Relaxed crystal structures

Cu31Si4Cl (Pmm2), no spin, relaxed in r2SCAN:
{"group": "Pmm2", "cell": {"a": 7.596, "b": 7.302, "c": 7.656}, "sites": [["Si", "1a", 0, 0, -0.0116], ["Cl", "1a", 0, 0, 0.3868], ["Cu", "1a", 0, 0, 0.6866], ["Cu", "2e", 0.3299, 0, -0.0015], ["Cu", "2e", 0.3395, 0, 0.331], ["Cu", "2e", 0.3367, 0, 0.6664], ["Si", "1b", 0, 0.5, 0], ["Cu", "1b", 0, 0.5, 0.3281], ["Cu", "1b", 0, 0.5, 0.6646], ["Cu", "2f", 0.336, 0.5, -0.0047], ["Cu", "2f", 0.3366, 0.5, 0.329], ["Cu", "2f", 0.34, 0.5, 0.6651], ["Si", "2h", 0.5, 0.2468, 0.4982], ["Cu", "2h", 0.5, 0.2496, 0.1651], ["Cu", "2h", 0.5, 0.2479, 0.8314], ["Cu", "4i", 0.1781, 0.2627, 0.5006], ["Cu", "4i", 0.1671, 0.254, 0.1552], ["Cu", "4i", 0.1666, 0.2547, 0.8311]]}

Cu8Si (I4/mmm), relaxed in revTPSS:
{"group": "I4/mmm", "cell": {"a": 7.515, "c": 3.615}, "sites": [["Cu", "8h", 0.3346, 0.3346, 0], ["Cu", "8i", 0.3322, 0, 0], ["Si", "2a", 0, 0, 0]]}
